Relaxed surfaces of Sc6Ni16Ge7 (Fm-3m)

Miller indices refer to the conventional cell with roughly a = 11.5 Å. A slab's termination, or an adsorbate's site, needn't be the most stable one. Unless it was free, the lattice is the bulk crystal's, which may come from another functional.

A (110) slab (21 Ge, 48 Ni and 18 Sc atoms, net moment 1.4 μB), relaxed in r2SCAN with the first 29 atoms held:
87
Lattice="8.1682 0 0 0 11.5516 0 0 0 25.8349" pbc="T T F"
Ge 0 0 11.534
Ge 4.084 0 11.534
Ni 2.124 1.386 11.534
Ni 6.044 1.386 11.534
Sc 4.084 3.315 11.534
Ni 1.317 3.819 11.534
Ni 6.851 3.819 11.534
Ge 0 5.776 11.534
Ni 1.317 7.732 11.534
Ni 6.851 7.732 11.534
Sc 4.084 8.237 11.534
Ni 2.124 10.166 11.534
Ni 6.044 10.166 11.534
Ni 0 1.956 12.851
Ni 0 9.595 12.851
Sc 2.344 5.776 13.274
Sc 5.824 5.776 13.274
Ni 4.084 1.386 13.494
Ni 4.084 10.166 13.494
Ge 2.042 2.888 13.576
Ge 6.126 2.888 13.576
Ge 2.042 8.664 13.576
Ge 6.126 8.664 13.576
Ni 0 4.39 13.658
Ni 0 7.162 13.658
Sc 1.74 0 13.878
Sc 6.428 0 13.878
Ni 4.084 3.819 14.301
Ni 4.084 7.732 14.301
Ge 4.084 0 7.37
Ge 0 5.776 7.369
Ge 4.084 5.776 7.441
Ni 2.768 1.992 7.519
Ni 5.4 1.992 7.519
Sc 0 2.702 7.45
Sc 0 8.85 7.45
Ni 2.768 9.56 7.519
Ni 5.4 9.56 7.519
Ni 1.992 4.501 7.633
Ni 6.176 4.501 7.633
Ni 1.992 7.051 7.633
Ni 6.176 7.051 7.633
Ni 4.084 3.775 8.724
Ni 4.084 7.776 8.724
Sc 1.77 0 9.118
Sc 6.399 0 9.118
Ni 0 4.426 9.429
Ni 0 7.125 9.429
Ge 2.039 2.901 9.511
Ge 6.129 2.901 9.511
Ge 2.039 8.65 9.511
Ge 6.129 8.65 9.511
Ni 4.084 1.361 9.581
Ni 4.084 10.19 9.581
Sc 2.386 5.776 9.878
Sc 5.783 5.776 9.878
Ni 0 1.933 10.149
Ni 0 9.618 10.149
Ge 4.084 0 15.611
Ni 2.758 1.971 15.607
Ni 5.41 1.971 15.607
Sc 0 2.38 15.619
Ni 1.97 4.374 15.625
Ni 6.198 4.374 15.625
Ge 4.084 5.776 15.628
Ni 1.97 7.178 15.625
Ni 6.198 7.178 15.625
Sc 0 9.172 15.619
Ni 2.758 9.58 15.607
Ni 5.41 9.58 15.607
Ge 0 5.776 15.651
Ni 4.084 3.852 17.04
Ni 4.084 7.7 17.04
Sc 1.816 0 17.425
Sc 6.352 0 17.425
Ni 0 4.227 17.471
Ni 0 7.324 17.471
Ni 4.084 1.409 17.602
Ni 4.084 10.143 17.602
Ge 2.051 2.878 17.734
Ge 6.118 2.878 17.734
Ge 2.051 8.673 17.734
Ge 6.118 8.673 17.734
Sc 2.197 5.776 17.816
Sc 5.971 5.776 17.816
Ni 0 1.802 18.147
Ni 0 9.749 18.147

A (110) slab (21 Ge, 48 Ni and 18 Sc atoms, net moment 2.6 μB), relaxed in r2SCAN with the first 33 atoms held:
87
Lattice="8.1682 0 0 0 11.5516 0 0 0 27.1523" pbc="T T F"
Ni 4.084 3.819 11.534
Ni 4.084 7.732 11.534
Sc 1.74 0 11.957
Sc 6.428 0 11.957
Ni 0 4.39 12.177
Ni 0 7.162 12.177
Ni 4.084 1.386 12.341
Ge 2.042 2.888 12.259
Ge 6.126 2.888 12.259
Ge 2.042 8.664 12.259
Ge 6.126 8.664 12.259
Ni 4.084 10.166 12.341
Sc 2.344 5.776 12.561
Sc 5.824 5.776 12.561
Ni 0 1.956 12.983
Ni 0 9.595 12.983
Ge 0 0 14.301
Ge 4.084 0 14.301
Ni 2.124 1.386 14.301
Ni 6.044 1.386 14.301
Sc 4.084 3.315 14.301
Ni 1.317 3.819 14.301
Ni 6.851 3.819 14.301
Ge 0 5.776 14.301
Ni 1.317 7.732 14.301
Ni 6.851 7.732 14.301
Sc 4.084 8.237 14.301
Ni 2.124 10.166 14.301
Ni 6.044 10.166 14.301
Ni 0 1.956 15.618
Ni 0 9.595 15.618
Sc 2.344 5.776 16.041
Sc 5.824 5.776 16.041
Ni 0 9.706 7.757
Sc 2.199 5.76 8.02
Sc 5.969 5.76 8.02
Ge 2.048 8.641 8.092
Ge 6.12 8.641 8.092
Ni 4.084 1.427 8.219
Ge 2.032 2.887 8.16
Ge 6.136 2.887 8.16
Ni 4.084 10.133 8.223
Ni 0 4.186 8.404
Ni 0 7.263 8.367
Sc 1.857 11.505 8.403
Sc 6.312 11.505 8.403
Ni 4.084 3.851 8.833
Ni 4.084 7.689 8.786
Ni 2.724 1.935 10.223
Ni 5.444 1.935 10.223
Ni 1.969 4.371 10.22
Ni 6.199 4.371 10.22
Ge 0 5.766 10.198
Ge 4.084 5.783 10.214
Ni 1.97 7.172 10.216
Ni 6.199 7.172 10.216
Sc 0 9.179 10.211
Ni 2.761 9.571 10.219
Ni 5.408 9.571 10.219
Ge 4.084 11.54 10.231
Sc 0 2.414 10.262
Ni 4.084 1.352 16.253
Ge 2.04 2.897 16.321
Ge 6.128 2.897 16.321
Ge 2.034 8.665 16.323
Ge 6.134 8.665 16.323
Ni 4.084 10.181 16.257
Ni 0 4.408 16.41
Ni 0 7.138 16.425
Sc 1.77 0.003 16.692
Sc 6.398 0.003 16.692
Ni 4.084 7.705 17.047
Ni 4.084 3.745 17.131
Ni 1.974 4.466 18.229
Ni 6.194 4.466 18.229
Ni 2.76 1.958 18.31
Ni 5.408 1.958 18.31
Ni 2.021 7.094 18.301
Ni 6.148 7.094 18.301
Ni 2.814 9.495 18.342
Ni 5.354 9.495 18.342
Sc 0 2.671 18.378
Sc 0 8.86 18.389
Ge 4.084 5.644 18.497
Ge 0 5.786 18.457
Ge 4.084 11.523 18.461
Ni 4.084 7.76 19.473

A (111) slab (14 Ge, 32 Ni and 12 Sc atoms, net moment 1.9 μB), relaxed in r2SCAN with the first 26 atoms held:
58
Lattice="8.1682 0 0 -4.0841 7.0739 0 0 0 28.0431" pbc="T T F"
Ge 0 2.358 11.719
Ge 4.084 2.358 11.719
Ni 0 4.716 11.665
Ge -2.042 5.895 11.719
Ge 2.042 5.895 11.719
Ni 0 0 11.773
Ni 2.124 1.226 12.519
Ni 6.044 1.226 12.519
Ni 4.084 4.621 12.519
Sc -1.74 3.711 13.632
Sc 1.74 3.711 13.632
Sc 0 6.725 13.632
Ni 0 1.521 13.924
Ni -2.767 6.313 13.924
Ni 2.767 6.313 13.924
Ni 4.084 2.358 14.119
Ge 2.042 1.179 15.053
Ge 6.126 1.179 15.053
Ge 4.084 4.716 15.053
Ni 0 0 15.987
Ni 4.084 0.837 16.183
Ni 2.767 3.119 16.183
Ni 5.401 3.119 16.183
Sc 0 2.706 16.474
Sc -1.74 5.721 16.474
Sc 1.74 5.721 16.474
Ni 0 4.716 7.773
Ge -2.029 3.545 8.429
Ge 2.029 3.545 8.429
Ge 0 7.058 8.429
Ni 4.084 2.358 9.19
Ni 0 3.102 9.525
Ni -1.398 5.523 9.525
Ni 1.398 5.523 9.525
Sc 1.79 1.033 9.851
Sc 6.379 1.033 9.851
Sc 4.084 5.007 9.851
Ni 4.084 0.111 10.907
Ni 2.138 3.481 10.907
Ni 6.03 3.481 10.907
Ni 1.946 1.124 17.614
Ni 6.222 1.124 17.614
Ni 4.084 4.827 17.614
Ge 4.084 0.028 18.352
Ge 2.066 3.523 18.352
Ge 6.102 3.523 18.352
Ni 0 4.716 18.42
Ge 0 0 18.546
Ni 4.084 2.358 18.515
Ni 0 2.315 19.192
Ni -2.079 5.916 19.192
Ni 2.079 5.916 19.192
Sc 2.222 1.283 20.225
Sc 5.946 1.283 20.225
Sc 4.084 4.508 20.225
Ni -1.235 4.003 20.468
Ni 1.235 4.003 20.468
Ni 0 6.141 20.468

A (100) slab (14 Ge, 32 Ni and 12 Sc atoms, net moment 3.2 μB), relaxed in r2SCAN with the first 24 atoms held:
58
Lattice="8.1682 0 0 0 8.1682 0 0 0 25.0656" pbc="T T F"
Ni 4.084 2.124 10.454
Ni 2.124 4.084 10.454
Ni 6.044 4.084 10.454
Ni 4.084 6.044 10.454
Ge 4.084 0 11.84
Sc 1.74 1.74 11.84
Sc 6.428 1.74 11.84
Ge 0 4.084 11.84
Ge 4.084 4.084 11.84
Sc 1.74 6.428 11.84
Sc 6.428 6.428 11.84
Ni 4.084 2.124 13.226
Ni 2.124 4.084 13.226
Ni 6.044 4.084 13.226
Ni 4.084 6.044 13.226
Ni 2.767 0 13.796
Ni 5.401 0 13.796
Ni 0 2.767 13.796
Ni 0 5.401 13.796
Sc 0 0 14.301
Ge 2.042 2.042 14.728
Ge 6.126 2.042 14.728
Ge 2.042 6.126 14.728
Ge 6.126 6.126 14.728
Ni 1.816 0 7.67
Ni 6.353 0 7.67
Ni 0 1.816 7.67
Ni 0 6.353 7.67
Ni 4.084 1.193 8.097
Ni 1.193 4.084 8.097
Ni 6.976 4.084 8.097
Ni 4.084 6.976 8.097
Sc 4.084 4.084 8.522
Ge 2.069 2.069 8.849
Ge 6.099 2.069 8.849
Ge 2.069 6.099 8.849
Ge 6.099 6.099 8.849
Sc 0 0 9.525
Ni 2.764 0 9.907
Ni 5.404 0 9.907
Ni 0 2.764 9.907
Ni 0 5.404 9.907
Sc 4.084 4.084 15.252
Ni 4.084 1.335 15.71
Ni 1.335 4.084 15.71
Ni 6.833 4.084 15.71
Ni 4.084 6.833 15.71
Ni 1.935 0 16.2
Ni 6.233 0 16.2
Ni 0 1.935 16.2
Ni 0 6.233 16.2
Sc 2.179 2.179 17.563
Sc 5.989 2.179 17.563
Sc 2.179 5.989 17.563
Sc 5.989 5.989 17.563
Ge 0 0 17.663
Ge 4.084 0 17.678
Ge 0 4.084 17.678

A (311) slab (21 Ge, 48 Ni and 18 Sc atoms, net moment 1.6 μB), relaxed in r2SCAN with the first 36 atoms held:
87
Lattice="8.1682 0 0 -4.0841 13.5454 0 0 0 25.1966" pbc="T T F"
Sc -2.344 11.971 10.781
Sc 2.344 11.971 10.781
Ni 0 3.337 10.933
Ni 4.084 7.825 10.989
Ni -1.96 9.26 11.035
Ni 1.96 9.26 11.035
Ni 4.084 2.512 11.175
Ge 4.084 0 11.523
Ge -2.042 6.773 11.523
Ge 2.042 6.773 11.523
Ni 0 11.033 11.871
Ni 2.124 4.285 12.011
Ni 6.044 4.285 12.011
Ni 0 5.72 12.056
Ni 4.084 10.209 12.113
Sc 1.74 1.574 12.265
Sc 6.428 1.574 12.265
Ni 4.084 6.058 12.846
Sc 0 8.438 12.78
Ni 2.767 8.223 13.236
Ni 5.401 8.223 13.236
Ge 0 3.694 13.264
Ge 4.084 3.694 13.264
Ge -2.042 10.467 13.264
Ge 2.042 10.467 13.264
Ni -1.317 12.711 13.292
Ni 1.317 12.711 13.292
Ni 4.084 1.33 13.682
Sc 4.084 12.496 13.749
Sc -1.74 5.814 14.264
Sc 1.74 5.814 14.264
Ni 0 10.725 14.416
Ni 0 1.668 14.472
Ni 2.124 3.103 14.518
Ni 6.044 3.103 14.518
Ni 4.084 9.901 14.658
Ni 4.084 0.5 7.643
Ni 4.084 9.474 7.623
Ni 1.875 1.778 7.772
Ni 6.293 1.778 7.772
Ni 0 8.532 7.888
Ge 0 6.179 8.038
Ge -2.027 12.902 8.002
Ge 2.027 12.902 8.002
Ni 0 3.633 8.465
Ni 4.084 11.875 8.47
Ni -1.999 10.523 8.606
Ni 1.999 10.523 8.606
Ni 4.084 2.632 8.699
Sc -2.302 7.807 8.787
Sc 2.302 7.807 8.787
Sc 0 1.015 9.332
Ni 0 12.199 9.303
Ge 2.038 3.137 9.721
Ge 6.131 3.137 9.721
Ni 2.778 0.809 9.781
Ni 5.39 0.809 9.781
Ni -1.324 5.353 9.779
Ni 1.324 5.353 9.779
Ge 0 9.874 9.772
Ge 4.084 9.876 9.824
Sc 4.084 5.091 10.285
Ni 0 7.486 10.252
Ge 2.054 0.641 14.952
Ge 6.115 0.641 14.952
Ge 4.084 7.331 14.964
Ni 4.084 4.783 15.407
Ni -2.132 11.679 15.466
Ni 2.132 11.679 15.466
Ni 0 3.996 15.625
Ni 0 13.149 15.637
Sc -1.799 9 15.798
Sc 1.799 9 15.798
Ni 4.084 13.41 16.245
Sc 4.084 2.248 16.285
Ni 1.282 1.991 16.709
Ni 6.887 1.991 16.709
Ge 2.085 4.228 16.75
Ge 6.084 4.228 16.75
Ni 2.695 6.52 16.71
Ni 5.473 6.52 16.71
Ge 4.084 11.013 16.806
Ge 0 11.064 16.776
Ni 4.084 8.598 16.934
Sc 0 6.136 17.048
Sc -1.965 13.075 17.532
Sc 1.965 13.075 17.532
